Relaxed surfaces of NaFe12As6 (P-31m)

Miller indices refer to the conventional cell with roughly a = 8.9 Å, c = 4.1 Å. A slab's termination, or an adsorbate's site, needn't be the most stable one. Unless it was free, the lattice is the bulk crystal's, which may come from another functional.

A (10-10) slab (24 As, 48 Fe and 4 Na atoms, net moment 125.5 μB), relaxed in r2SCAN:
76
Lattice="4.1773 0 0 0 17.774 0 0 0 30.2127" pbc="T T F"
As 3.153 3.123 7.447
As 1.025 14.651 7.447
Na 0 0 7.58
Fe 1.063 3.585 8.593
Fe 3.114 14.189 8.593
Fe 3.146 4.977 8.988
Fe 1.031 12.797 8.988
As 3.141 7.317 9.832
As 1.036 10.457 9.832
As 1.094 1.416 9.967
Fe 3.178 2.818 9.979
Fe 1.057 5.902 9.969
Fe 3.12 11.872 9.969
Fe 0.999 14.956 9.979
As 3.083 16.358 9.967
Fe 1.074 3.759 11.066
Fe 1.046 8.175 11.13
Fe 3.131 9.599 11.13
Fe 3.103 14.015 11.066
Fe 3.14 0.706 11.385
Fe 3.161 5.214 11.353
Fe 1.017 12.56 11.353
Fe 1.037 17.068 11.385
Fe 1.042 1.54 12.549
As 3.132 3.002 12.525
As 1.074 6.001 12.502
Fe 3.144 7.543 12.462
Fe 1.034 10.231 12.462
As 3.104 11.773 12.502
As 1.045 14.772 12.525
Fe 3.135 16.234 12.549
Fe 3.136 0.707 13.794
Fe 1.047 8.164 13.812
Fe 3.13 9.61 13.812
Fe 1.041 17.067 13.794
As 1.061 1.508 15.106
Na 4.176 4.468 15.106
As 3.128 7.418 15.106
As 1.049 10.356 15.106
Na 0.002 13.306 15.106
As 3.117 16.266 15.106
Fe 3.136 0.707 16.419
Fe 1.047 8.164 16.4
Fe 3.13 9.61 16.4
Fe 1.041 17.067 16.419
Fe 1.042 1.54 17.663
As 3.132 3.002 17.687
As 1.074 6.001 17.711
As 3.104 11.773 17.711
As 1.045 14.772 17.687
Fe 3.135 16.234 17.663
Fe 3.144 7.543 17.751
Fe 1.034 10.231 17.751
Fe 3.14 0.706 18.828
Fe 1.037 17.068 18.828
Fe 3.161 5.214 18.859
Fe 1.017 12.56 18.859
Fe 1.074 3.759 19.147
Fe 1.046 8.175 19.082
Fe 3.131 9.599 19.082
Fe 3.103 14.015 19.147
As 1.094 1.416 20.246
Fe 3.178 2.818 20.234
Fe 1.057 5.902 20.244
Fe 3.12 11.872 20.244
Fe 0.999 14.956 20.234
As 3.083 16.358 20.246
As 3.141 7.317 20.38
As 1.036 10.457 20.38
Fe 3.146 4.977 21.225
Fe 1.031 12.797 21.225
Fe 1.063 3.585 21.619
Fe 3.114 14.189 21.619
Na 0 0 22.632
As 3.153 3.123 22.766
As 1.025 14.651 22.766

A (0001) slab (18 As, 36 Fe and 3 Na atoms, net moment 98.4 μB), relaxed in r2SCAN:
57
Lattice="8.887 0 0 -4.4435 7.6964 0 0 0 25.2858" pbc="T T F"
As 5.596 0 7.137
As 1.645 2.85 7.137
As -2.798 4.846 7.137
Fe 3.572 1.368 7.501
Fe 5.916 2.41 7.501
Fe -0.602 3.778 7.501
Fe 3.842 3.919 7.501
Fe 1.473 5.286 7.501
Fe -0.871 6.329 7.501
Na 0 0 8.112
As 2.859 0 9.54
Fe 5.125 1.279 9.492
As -1.429 2.476 9.54
Fe 2.989 2.619 9.492
Fe 5.217 3.799 9.492
Fe 0.773 3.898 9.492
Fe -1.455 5.078 9.492
As 3.014 5.22 9.54
Fe 0.681 6.417 9.492
As 5.905 0 11.592
Fe 3.702 1.321 11.593
Fe 5.892 2.546 11.593
As 1.491 2.583 11.592
Fe 3.736 3.83 11.593
Fe -0.707 3.866 11.593
As -2.952 5.114 11.592
Fe 1.449 5.151 11.593
Fe -0.741 6.376 11.593
Na 0 0 12.643
As 2.982 0 13.694
Fe 5.185 1.321 13.693
Fe 2.995 2.546 13.693
As -1.491 2.583 13.694
Fe 5.151 3.83 13.693
Fe 0.707 3.866 13.693
As 2.952 5.114 13.694
Fe -1.449 5.151 13.693
Fe 0.741 6.376 13.693
As 6.028 0 15.746
As 1.429 2.476 15.746
As -3.014 5.22 15.746
Fe 3.762 1.279 15.794
Fe 5.898 2.619 15.794
Fe 3.67 3.799 15.794
Fe -0.773 3.898 15.794
Fe 1.455 5.078 15.794
Fe -0.681 6.417 15.794
Na 0 0 17.173
Fe 5.315 1.368 17.785
Fe 2.971 2.41 17.785
Fe 0.602 3.778 17.785
Fe 5.045 3.919 17.785
Fe -1.473 5.286 17.785
Fe 0.871 6.329 17.785
As 3.291 0 18.149
As -1.645 2.85 18.149
As 2.798 4.846 18.149

A (11-20) slab (18 As, 36 Fe and 3 Na atoms, net moment 94.5 μB), relaxed in r2SCAN:
57
Lattice="4.1773 0 0 0 15.3927 0 0 0 26.6746" pbc="T T F"
As 1.035 4.829 7.237
As 1.035 10.564 7.237
As 1.034 0 7.433
Fe 1.036 2.487 7.747
Fe 1.036 12.906 7.747
Fe 3.123 3.953 8.091
Fe 3.123 11.44 8.091
Fe 3.124 1.284 8.262
Fe 3.124 14.109 8.262
Na 1.027 7.696 8.709
Fe 1.03 3.971 9.635
Fe 1.03 11.422 9.635
Fe 1.025 1.245 9.79
Fe 1.025 14.148 9.79
Fe 3.12 2.675 10.226
Fe 3.12 12.718 10.226
As 3.124 5.278 10.305
As 3.124 10.114 10.305
As 3.102 0 10.481
As 1.047 2.648 11.833
As 1.047 12.745 11.833
Fe 1.041 5.171 11.888
As 1.043 7.696 11.853
Fe 1.041 10.222 11.888
Fe 3.132 3.937 12.591
Fe 3.132 6.41 12.623
Fe 3.132 8.983 12.623
Fe 3.132 11.455 12.591
Na 0 0 13.337
Fe 1.045 3.937 14.083
Fe 1.046 6.41 14.052
Fe 1.046 8.983 14.052
Fe 1.045 11.455 14.083
As 3.13 2.648 14.842
Fe 3.136 5.171 14.787
As 3.134 7.696 14.821
Fe 3.136 10.222 14.787
As 3.13 12.745 14.842
As 1.075 0 16.193
Fe 1.058 2.675 16.449
As 1.054 5.278 16.37
As 1.054 10.114 16.37
Fe 1.058 12.718 16.449
Fe 3.153 1.245 16.885
Fe 3.153 14.148 16.885
Fe 3.147 3.971 17.039
Fe 3.147 11.422 17.039
Na 3.15 7.696 17.966
Fe 1.054 1.284 18.413
Fe 1.054 14.109 18.413
Fe 1.054 3.953 18.584
Fe 1.054 11.44 18.584
Fe 3.141 2.487 18.927
Fe 3.141 12.906 18.927
As 3.143 0 19.242
As 3.142 4.829 19.438
As 3.142 10.564 19.438

A (10-11) slab (18 As, 36 Fe and 3 Na atoms, net moment 98.9 μB), relaxed in r2SCAN:
57
Lattice="8.887 0 0 4.4435 8.7569 0 0 0 26.4286" pbc="T T F"
Fe 9.921 8.032 7.546
As 11.783 6.502 7.781
Fe 7.745 7.165 8.224
As 5.847 1.433 8.514
Fe 5.169 5.994 8.583
Fe 9.64 5.778 8.773
As 7.331 4.853 8.859
Fe 3.756 0.507 9.325
Fe 3.168 4.735 9.427
Na 8.722 2.083 9.516
Fe 5.327 3.555 9.658
As 5.915 8.103 9.72
Fe 10.226 7.953 9.861
Fe 3.638 6.903 10.369
As 3.01 2.548 10.474
Fe 8.049 6.803 10.548
Fe 5.747 5.702 10.945
Fe 5.244 1.399 11.049
As 10.325 5.723 11.128
Fe 2.975 0.241 11.658
As 7.394 0.266 11.667
Fe 3.69 4.603 11.783
As 5.946 3.506 12.245
Fe 5.149 7.838 12.202
Fe 9.54 7.96 12.316
Fe 3.757 2.273 12.906
Fe 11.851 6.738 12.869
As 7.353 6.768 12.94
Na 8.887 3.985 13.214
As 1.534 1.202 13.489
Fe 5.13 5.698 13.522
Fe 5.923 1.233 13.56
Fe 8.234 0.011 14.113
Fe 3.738 0.132 14.227
As 2.941 4.465 14.184
Fe 5.197 3.368 14.646
Fe 5.912 7.73 14.771
As 10.38 7.705 14.762
As 7.449 2.248 15.3
Fe 3.643 6.572 15.379
Fe 3.14 2.268 15.483
Fe 0.838 1.168 15.88
As 5.877 5.423 15.955
Fe 5.249 1.068 16.059
Fe 7.548 0.018 16.567
As 7.415 8.625 16.709
Fe 3.56 4.416 16.771
Na 9.052 5.888 16.913
Fe 5.719 3.236 17.002
Fe 5.131 7.463 17.104
As 10.443 3.118 17.57
Fe 8.134 2.193 17.656
Fe 3.718 1.977 17.845
As 11.927 6.538 17.915
Fe 1.142 0.806 18.205
As 5.991 1.469 18.648
Fe 12.297 8.696 18.882

A (10-10) slab (12 As, 24 Fe and 2 Na atoms, net moment 62.9 μB), relaxed in r2SCAN with the first 11 atoms held:
38
Lattice="4.1773 0 0 0 8.887 0 0 0 28.9087" pbc="T T F"
Fe 1.043 1.451 12.531
As 3.122 2.964 12.543
As 1.056 5.923 12.543
Fe 3.135 7.436 12.531
Fe 3.135 0.716 13.802
Fe 1.043 8.171 13.802
As 1.056 1.484 15.106
Na 0 4.443 15.106
As 3.122 7.403 15.106
Fe 3.135 0.716 16.41
Fe 1.043 8.171 16.41
As 3.124 3.016 7.444
As 1.054 5.871 7.444
Na 0 0 7.701
Fe 1.04 3.64 8.481
Fe 3.138 5.247 8.481
Fe 3.137 3.212 9.934
Fe 1.041 5.675 9.934
As 1.081 1.578 9.966
As 3.096 7.309 9.966
Fe 3.141 0.728 11.262
Fe 1.038 3.689 11.329
Fe 3.139 5.198 11.329
Fe 1.036 8.159 11.262
Fe 1.042 1.431 17.715
As 3.12 2.938 17.665
As 1.057 5.949 17.665
Fe 3.135 7.456 17.715
Fe 1.042 3.711 18.941
Fe 3.136 5.176 18.941
Fe 3.133 0.701 18.968
Fe 1.045 8.186 18.968
Fe 3.133 2.923 20.181
Fe 1.044 5.964 20.181
As 1.043 1.49 20.343
As 3.134 7.397 20.343
Fe 1.045 3.776 21.3
Fe 3.133 5.111 21.3

A (21-30) slab (24 As, 48 Fe and 4 Na atoms, net moment 126.5 μB), relaxed in r2SCAN with the first 30 atoms held:
76
Lattice="4.1773 0 0 0 23.5128 0 0 0 27.8814" pbc="T T F"
Fe 3.135 13.7 11.744
Fe 3.135 1.985 11.792
Fe 1.043 21.549 11.805
As 3.122 11.194 12.257
As 1.056 19.032 12.259
Fe 3.135 22.937 12.285
Fe 1.043 4.726 12.742
Fe 3.135 20.466 12.742
Fe 1.043 2.256 13.199
As 3.122 6.16 13.225
As 1.056 13.998 13.228
Fe 3.135 3.643 13.68
Fe 1.043 11.492 13.74
Fe 1.043 23.207 13.692
As 3.122 1.12 14.199
As 1.056 8.957 14.194
Fe 3.135 12.846 14.209
Na 0 16.795 14.197
Fe 1.043 20.744 14.184
Fe 1.043 6.434 14.714
Fe 3.135 10.382 14.701
Fe 3.135 22.097 14.653
As 1.056 3.917 15.168
Fe 3.135 7.821 15.194
As 3.122 19.592 15.165
Fe 3.135 5.351 15.651
Fe 1.043 13.124 15.651
Fe 1.043 10.653 16.108
As 3.122 14.558 16.134
As 1.056 22.396 16.137
As 1.037 20.286 7.244
Fe 1.037 18.113 8.204
As 1.037 15.645 8.35
Fe 3.125 19.651 8.308
Na 1.04 22.951 8.547
Fe 1.038 13.269 9.038
Fe 3.126 17.05 8.962
As 1.043 10.884 9.169
As 3.218 2.888 9.504
Fe 3.127 14.519 9.451
Fe 3.129 11.945 9.803
Fe 1.038 19.911 9.808
As 3.13 21.348 10.251
As 0.992 5.482 10.396
Fe 1.032 17.325 10.452
Fe 1.143 3.045 10.688
Fe 3.127 18.786 10.656
Fe 1.036 14.865 10.865
Fe 3.067 4.63 11.221
Na 0.312 8.572 11.159
As 1.038 0.586 11.273
Fe 1.041 12.334 11.266
As 3.111 16.24 11.366
Fe 1.046 8.094 16.572
Fe 1.04 19.93 16.562
Fe 3.132 12.002 16.652
As 1.062 17.444 17.032
Na 3.74 1.789 17.239
Fe 1.048 5.535 17.167
As 3.134 9.464 17.166
Fe 3.133 21.194 17.242
Fe 3.135 7.007 17.409
Fe 1.038 14.981 17.408
Fe 3.14 18.732 17.693
As 3.134 4.748 18.137
Fe 3.132 16.24 18.145
As 1.041 12.455 18.181
Fe 3.131 13.813 18.524
Fe 1.046 21.895 18.586
Fe 1.05 19.399 18.91
As 3.133 22.922 19.195
Fe 1.042 16.923 19.456
Fe 3.139 20.547 19.541
Fe 1.042 14.545 19.682
As 3.133 18.204 20.234
Fe 3.13 15.69 20.402

A (31-40) slab (30 As, 60 Fe and 5 Na atoms, net moment 157.2 μB), relaxed in r2SCAN with the first 49 atoms held:
95
Lattice="4.1773 0 0 0 32.0425 0 0 0 28.3119" pbc="T T F"
As 1.056 14.381 11.679
As 3.122 25.06 11.681
Fe 1.043 30.398 11.711
Fe 1.043 5.103 12.037
Fe 1.043 21.185 12.019
Fe 3.135 31.823 12.064
As 3.122 6.575 12.388
Fe 1.043 11.932 12.417
Na 0 17.254 12.39
Fe 3.135 22.576 12.364
As 1.056 27.933 12.392
Fe 1.043 2.684 12.717
Fe 3.135 29.404 12.743
Fe 3.135 13.322 12.761
Fe 3.135 4.109 13.069
As 1.056 9.448 13.099
As 3.122 20.127 13.101
Fe 1.043 0.178 13.44
Fe 3.135 10.913 13.475
As 3.122 1.644 13.816
Fe 1.043 6.982 13.845
As 1.056 23.007 13.814
Fe 3.135 8.408 14.198
Fe 1.043 13.73 14.172
Fe 1.043 29.812 14.154
As 1.056 4.517 14.527
As 3.122 15.201 14.523
Na 0 25.881 14.525
Fe 3.135 31.203 14.498
Fe 1.043 20.558 14.551
Fe 3.135 5.989 14.878
Fe 1.043 11.311 14.851
Fe 3.135 21.949 14.895
Fe 3.135 12.736 15.204
As 1.056 18.075 15.234
As 3.122 28.754 15.236
Fe 1.043 8.805 15.575
Fe 3.135 19.54 15.609
As 1.056 31.634 15.948
As 3.122 10.271 15.95
Fe 1.043 15.609 15.98
Fe 1.043 6.396 16.289
Fe 3.135 17.035 16.333
Fe 1.043 22.357 16.306
Fe 3.135 7.787 16.633
Na 0 2.465 16.659
As 1.056 13.144 16.661
As 3.122 23.828 16.657
Fe 1.043 29.185 16.686
As 1.041 28.744 7.282
Fe 1.041 26.658 8.421
Fe 3.13 28.199 8.394
Na 1.035 31.515 8.358
As 1.04 24.201 8.788
As 3.248 2.991 9.003
Fe 3.13 25.657 9.248
As 1.032 5.757 9.644
Fe 1.037 21.891 9.706
Fe 1.042 28.591 9.869
Fe 3.128 23.172 9.981
As 1.036 19.531 10.096
Fe 1.18 3.344 10.165
As 3.131 30.063 10.182
Fe 3.105 4.913 10.482
Na 3.985 8.662 10.502
Fe 3.124 20.649 10.599
Fe 1.038 26.073 10.725
Fe 3.131 27.538 10.803
As 1.042 0.877 10.959
As 3.119 11.574 11.115
Fe 3.147 2.335 11.38
Fe 1.04 23.646 11.369
Fe 3.141 14.534 16.976
Fe 1.046 20 17.023
Fe 3.134 30.537 17.141
As 1.062 26.766 17.321
As 3.13 5.557 17.366
Fe 3.134 21.357 17.417
Fe 1.047 17.53 17.706
Fe 1.039 24.359 17.901
Fe 3.142 28.119 17.852
As 3.136 18.89 18.175
Fe 1.052 15.113 18.259
Fe 1.05 31.333 18.432
Fe 3.133 25.678 18.531
Fe 3.139 16.417 18.585
As 3.137 0.383 18.915
As 1.043 21.922 18.906
Fe 1.053 28.876 19.044
Fe 3.132 23.302 19.115
Fe 3.142 30.094 19.488
Fe 1.043 26.465 19.784
Fe 1.044 24.124 20.209
As 3.135 27.824 20.429
Fe 3.132 25.327 20.829

A (2-1-11) slab (24 As, 48 Fe and 4 Na atoms, net moment 130.8 μB), relaxed in r2SCAN:
76
Lattice="9.8198 0 0 -2.2444 9.5599 0 0 0 26.4758" pbc="T T F"
Fe 8.509 0.432 7.438
Fe -1.524 8.382 7.438
Fe 6.541 1.853 7.786
Fe 0.309 6.791 7.786
As 0.938 1.184 8.244
As 6.727 4.223 8.314
As 2.573 7.514 8.314
Fe 8.677 2.738 8.516
As 6.2 7.824 8.513
Fe 0.682 9.073 8.516
Na 3.584 4.522 8.748
Fe 8.044 6.206 8.878
Fe 4.204 9.25 8.878
As 4.479 1.404 9.006
As 0.343 4.681 9.006
Fe 8.625 0.643 9.802
Fe -1.346 8.544 9.802
Fe 6.599 2.253 10.078
Fe 0.685 6.939 10.078
Fe 2.428 1.051 10.385
Fe 0.468 2.604 10.385
Fe 8.129 4.224 10.438
Fe 2.254 8.879 10.438
As 6.718 0.129 11.449
As -1.41 6.57 11.449
As 2.653 3.347 11.467
Fe 4.588 1.603 11.621
Fe 0.511 4.833 11.621
Na 5.366 6.772 11.586
As 0.419 0.528 11.845
Fe 8.33 2.238 11.878
Fe 0.275 8.621 11.878
As 6.154 3.77 11.982
As 2.263 6.853 11.982
Fe 2.606 1.276 12.992
Fe 0.646 2.829 12.992
Fe 8.354 4.486 13.041
Fe 2.458 9.158 13.041
Fe 6.329 1.651 13.435
Fe 0.161 6.539 13.435
Fe 4.217 3.309 13.484
Fe 2.257 4.862 13.484
As 8.529 2.368 14.494
As 0.356 8.845 14.494
Fe 6.353 3.9 14.598
As 4.445 5.609 14.631
Fe 2.344 7.076 14.598
Fe 4.352 1.305 14.854
Fe 0.275 4.535 14.854
Na 7.073 8.926 14.89
As 2.211 2.79 15.009
As 7.965 6.009 15.027
As 4.029 9.128 15.027
Fe 6.555 1.914 16.038
Fe 0.365 6.819 16.038
Fe 4.396 3.534 16.091
Fe 2.436 5.087 16.091
Fe 8.084 3.884 16.398
Fe 1.934 8.758 16.398
Fe 6.058 5.495 16.674
Fe 3.965 7.154 16.674
As 4.521 1.456 17.47
As 0.385 4.734 17.47
Fe 8.235 6.448 17.598
Fe 4.395 9.491 17.598
Na 1.28 1.615 17.728
Fe 6.006 3.4 17.959
Fe 1.937 6.625 17.959
As 6.239 7.874 17.963
As 7.956 1.915 18.162
As 3.925 4.953 18.232
As 0.046 8.184 18.162
Fe 8.143 4.285 18.69
Fe 2.31 8.906 18.69
Fe 6.175 5.706 19.038
Fe 4.143 7.315 19.038

A (20-21) slab (24 As, 48 Fe and 4 Na atoms, net moment 132.4 μB), relaxed in r2SCAN:
76
Lattice="8.887 0 0 4.4435 11.3593 0 0 0 26.6315" pbc="T T F"
As 1.563 0.214 7.46
Fe 5.502 0.816 7.57
Fe 5.046 3.121 8.189
Fe 12.576 11.153 8.331
As 5.655 5.472 8.368
Fe 8.059 10.965 8.556
Fe 2.98 1.924 8.718
As 7.334 2.142 8.7
As 10.367 10.177 8.888
Na 8.569 5.787 9.014
Fe 4.705 7.533 9.132
Fe 3.52 4.698 9.315
Fe 5.627 10.057 9.385
Fe 0.727 1.17 9.716
Fe 5.168 1.17 9.854
As 11.387 6.964 9.864
As 1.463 3.554 10.018
Fe 12.324 9.323 10.127
Fe 5.989 3.699 10.255
Fe 7.447 0.358 10.641
As 2.953 0.347 10.813
Fe 3.773 2.924 11
Fe 4.945 5.875 10.955
Fe 8.21 2.728 11.117
As 5.865 8.382 11.15
Fe 2.739 5.135 11.679
Na 8.968 9.146 11.701
Fe 5.139 10.86 11.677
As 7.347 5.112 11.764
Fe 3.557 7.644 12.049
Fe 1.466 1.913 12.09
As 5.955 1.868 12.093
As 11.79 10.055 12.609
Fe 5.176 4.177 12.689
Fe 9.506 4.208 12.807
Fe 8.249 1.111 13.074
As 10.34 6.739 13.143
Fe 5.979 6.811 13.061
As 2.991 3.408 13.489
Fe 7.352 3.336 13.571
Fe 5.081 9.036 13.558
Fe 3.824 5.939 13.825
Fe 8.155 5.97 13.942
As 1.54 0.092 14.022
Fe 11.865 8.234 14.542
As 7.375 8.279 14.539
Fe 9.773 2.504 14.582
Na 4.362 1.001 14.93
As 5.983 5.035 14.868
Fe 10.592 5.012 14.952
Fe 12.635 10.646 14.954
As 7.466 1.765 15.481
Fe 5.12 7.419 15.514
Fe 9.558 7.223 15.632
Fe 8.385 4.272 15.677
As 10.378 9.8 15.818
Fe 5.884 9.789 15.991
Fe 7.342 6.448 16.377
Fe 1.006 0.824 16.505
As 2.98 6.593 16.613
As 1.944 3.183 16.768
Fe 8.163 8.977 16.777
Fe 3.716 8.977 16.915
Fe 7.703 0.09 17.246
Fe 9.81 5.449 17.316
Fe 8.625 2.614 17.499
Na 4.762 4.36 17.618
As 7.407 11.33 17.743
As 5.996 8.005 17.931
Fe 10.351 8.223 17.914
Fe 9.715 10.541 18.075
As 7.676 4.675 18.263
Fe 5.198 10.353 18.3
Fe 8.284 7.026 18.443
Fe 7.828 9.331 19.061
As 11.768 9.933 19.172

A (3-1-21) slab (30 As, 60 Fe and 5 Na atoms, net moment 161.3 μB), relaxed in r2SCAN with the first 37 atoms held:
95
Lattice="9.8198 0 0 -0.4674 12.1885 0 0 0 27.9407" pbc="T T F"
Fe 0.908 0.908 11.765
Fe 2.446 2.924 11.806
Fe 0.624 7.001 11.804
As 2.203 9.03 11.775
Fe 4.423 1.419 12.181
As 2.664 5.473 12.184
Fe 2.401 11.579 12.169
Fe 4.662 3.903 12.603
As 6.221 5.947 12.57
As 6.685 2.385 12.984
Fe 8.244 4.429 12.95
As 0.423 2.858 13.369
Fe 8.483 6.912 13.372
Fe 0.218 8.941 13.385
Fe 2.462 1.331 13.749
Fe 0.641 5.408 13.748
Fe 2.179 7.423 13.789
As 0.416 11.49 13.779
Na 7.108 11.726 13.97
Fe 2.685 3.84 14.152
Fe 4.223 5.855 14.193
Fe 2.401 9.932 14.191
As 3.98 11.961 14.162
Fe 4.646 2.322 14.556
Fe 6.2 4.351 14.568
As 4.441 8.405 14.572
Fe 6.439 6.834 14.99
As 7.998 8.878 14.957
Fe 0.202 7.361 15.338
As 8.462 5.316 15.371
As 2.2 5.79 15.756
Fe 0.44 9.844 15.76
Fe 1.995 11.873 15.772
Fe 4.239 4.263 16.137
Fe 2.418 8.34 16.135
As 2.66 2.233 16.166
Fe 3.956 10.355 16.176
As 8.271 11.616 7.525
As 2.333 12.078 7.883
Fe 0.55 10.364 8.104
Fe 4.845 0.96 8.768
Fe 6.619 3.131 8.85
As 6.828 5.615 8.866
Fe 8.481 1.494 8.951
Fe 8.366 7.563 9.06
Fe 6.428 11.807 9.079
Fe 0.685 0.103 9.339
Na 3.695 5.762 9.289
Fe 8.794 4.196 9.386
As 0.565 6.196 9.37
Fe 8.37 10.072 9.469
As 0.868 2.565 9.708
Fe 0.616 8.595 9.861
Fe 2.225 10.688 9.871
As 4.43 3.014 10.129
Fe 2.835 0.957 10.223
Fe 6.459 1.455 10.599
As 4.484 11.58 10.655
Fe 6.673 4.087 11
Fe 8.292 5.998 10.993
As 8.047 12.13 10.971
Fe 8.617 2.544 11.237
Fe 0.213 10.589 11.274
Fe 0.447 4.496 11.384
As 8.372 8.571 11.424
Na 5.33 8.803 11.669
Na 9.354 2.46 16.272
As 6.311 2.692 16.517
Fe 4.417 6.767 16.556
Fe 4.651 0.674 16.666
Fe 6.067 8.719 16.704
Fe 6.391 5.265 16.947
Fe 8.01 7.176 16.94
As 6.169 11.321 16.97
Fe 8.224 9.808 17.341
As -0.088 11.872 17.285
Fe 2.029 10.307 17.718
As 0.434 8.249 17.812
Fe 2.639 0.575 18.07
Fe 4.247 2.668 18.079
As 3.996 8.698 18.232
Fe 6.314 1.191 18.471
As 4.298 5.067 18.571
Fe 5.889 7.067 18.554
Fe 4.178 11.16 18.601
Na 1.169 5.502 18.652
Fe 6.318 3.7 18.881
Fe 7.788 11.644 18.861
Fe 6.202 9.769 18.99
As 7.856 5.648 19.075
Fe 8.064 8.132 19.09
Fe 0.019 10.303 19.173
Fe 4.314 0.9 19.837
As 2.063 11.374 20.058
As 5.945 11.836 20.415

A (11-21) slab (24 As, 48 Fe and 4 Na atoms, net moment 128.4 μB), relaxed in r2SCAN:
76
Lattice="9.8198 0 0 -2.2444 9.5599 0 0 0 27.5215" pbc="T T F"
As 0.274 0.346 7.465
Fe 7.921 1.536 7.71
Fe -0.315 8.062 7.71
As 8.242 5.973 7.976
As 3.931 9.389 7.976
Fe 7.972 3.764 8.965
Fe 1.842 8.621 8.965
Fe 2.125 0.551 9.079
Fe 0.05 2.195 9.079
Na 4.062 5.126 9.345
Fe 8.285 0.049 9.442
Fe -1.846 8.077 9.442
Fe 6.298 1.72 9.537
Fe 0.235 6.524 9.537
As 4.033 1.083 10.477
As 0.133 4.173 10.477
Fe 7.9 5.784 10.521
As 5.801 7.32 10.454
Fe 3.825 9.013 10.521
Fe 8.255 2.158 10.884
As 6.271 3.813 10.906
As 2.279 6.976 10.906
Fe 0.214 8.53 10.884
As 0.429 0.541 10.992
Fe 5.999 1.476 12.021
Fe 0.066 6.178 12.021
Fe 7.846 7.747 11.969
Fe 5.749 9.409 11.969
Na 2.229 2.813 12.336
Fe 8.315 4.262 12.481
Fe 6.253 5.814 12.474
Fe 4.231 7.416 12.474
Fe 2.249 9.069 12.481
As 8.055 1.894 13.463
As 4.053 5.115 13.535
As 0.002 8.275 13.463
Fe 6.097 3.563 13.553
Fe 2.075 6.749 13.553
Fe 8.212 6.233 13.968
As 6.234 7.867 13.986
Fe 4.191 9.419 13.968
As 4.477 1.529 14.059
As 0.465 4.707 14.059
Fe 8.038 3.913 15.041
Fe 6.056 5.566 15.048
Fe 4.034 7.168 15.048
Fe 1.972 8.72 15.041
Na 0.482 0.609 15.185
Fe 6.532 1.946 15.501
Fe 0.402 6.804 15.501
Fe 4.539 3.574 15.553
Fe 2.442 5.235 15.553
As 2.283 2.881 16.529
Fe 4.277 1.264 16.637
Fe 0.253 4.453 16.637
As 8.008 6.006 16.615
As 4.016 9.169 16.615
As 8.499 2.339 17.045
Fe 6.462 3.969 17.001
Fe 2.387 7.199 17.001
As 0.335 8.809 17.045
As 4.486 5.662 17.067
Fe 6.234 1.702 17.985
Fe 0.232 6.458 17.985
Fe 4.246 3.373 18.08
Fe 2.313 4.905 18.08
Na 6.225 7.856 18.177
Fe 2.662 1.228 18.443
Fe 0.587 2.872 18.443
Fe 8.445 4.361 18.556
Fe 2.316 9.218 18.556
As 6.356 3.593 19.545
As 2.045 7.009 19.545
Fe 4.611 1.886 19.812
Fe 0.782 4.92 19.812
As 2.438 3.076 20.057

A (21-31) slab (30 As, 60 Fe and 5 Na atoms, net moment 165 μB), relaxed in r2SCAN:
95
Lattice="9.8198 0 0 0.4674 12.1885 0 0 0 27.1232" pbc="T T F"
Fe 2.597 0.624 7.55
As 0.679 4.987 7.926
As 0.079 1.265 7.992
Fe 0.94 11.094 7.962
Fe 1.988 2.921 8.067
As 3.165 10.559 8.422
As 6.233 1.599 8.526
Fe 8.298 11.856 8.451
Fe 9.065 9.433 8.579
Fe 0.75 7.263 8.746
As 6.635 10.149 8.858
Fe 4.976 12.133 8.95
Fe 4.008 2.344 9.269
Fe 2.598 4.86 9.421
Na 5.819 6.826 9.474
Fe 0.342 3.145 9.708
Fe 1.962 0.773 9.752
Fe 1.327 9.447 9.755
As 2.778 7.296 10.007
Fe 8.235 1.602 10.075
Fe 10.015 11.694 10.123
As 8.595 7.517 10.184
As 8.005 4.058 10.529
Fe 0.46 5.538 10.492
Fe 6.954 12.103 10.575
Fe 8.338 9.986 10.738
As 4.551 4.395 10.766
Fe 5.988 2.374 10.976
Fe 2.35 3.028 11.101
Na 4.321 9.621 11.152
As 3.968 0.76 11.316
As 0.407 1.404 11.656
Fe 0.902 7.687 11.658
Fe 2.474 5.466 11.863
Fe 8.422 5.955 12.115
Fe 0.171 3.822 12.191
As 0.604 10.126 12.156
Fe 8.703 12.11 12.251
Fe 6.399 4.433 12.446
Fe 7.929 2.35 12.47
As 6.787 10.425 12.588
Fe 8.532 8.362 12.736
Fe 4.347 2.857 12.848
Fe 5.93 0.822 12.947
As 6.35 6.931 13.059
As 2.792 7.466 13.418
Fe 0.611 5.979 13.474
Fe 4.345 5.285 13.65
Na 2.712 11.726 13.562
As 2.164 3.797 13.706
As 8.426 4.332 14.064
Fe 8.846 10.442 14.176
Fe 0.609 8.406 14.275
Fe 6.244 2.901 14.387
As 7.99 0.838 14.535
Fe 8.377 6.83 14.677
Fe 6.848 8.913 14.653
Fe 4.785 7.442 14.932
Fe 6.54 11.341 14.872
As 4.352 1.137 14.967
Fe 6.354 5.308 15.008
Fe 2.482 5.797 15.26
Fe 4.054 3.576 15.465
As 4.549 9.859 15.467
As 0.988 10.504 15.807
Na 0.635 1.642 15.971
Fe 2.607 8.235 16.022
Fe 8.788 8.889 16.148
Fe 6.438 1.277 16.385
As 0.405 6.868 16.357
Fe 8.29 11.349 16.548
Fe 4.497 5.725 16.631
As 6.771 7.205 16.595
As 6.181 3.746 16.939
Fe 6.541 9.661 17.048
Fe 5.229 11.758 17
As 2.178 3.967 17.116
Fe 3.629 1.817 17.369
Fe 4.614 8.118 17.415
Fe 2.994 10.49 17.371
Na 8.957 4.438 17.649
Fe 2.358 6.404 17.702
Fe 0.948 8.919 17.855
Fe 0.448 11.319 18.173
As 8.141 1.115 18.265
Fe 4.207 4 18.378
Fe 5.711 1.83 18.544
As 8.543 9.664 18.598
As 1.791 0.705 18.701
Fe 6.946 11.595 18.673
Fe 2.968 8.342 19.057
As 4.877 9.998 19.132
Fe 4.016 0.169 19.161
As 4.277 6.276 19.198
Fe 2.359 10.639 19.574
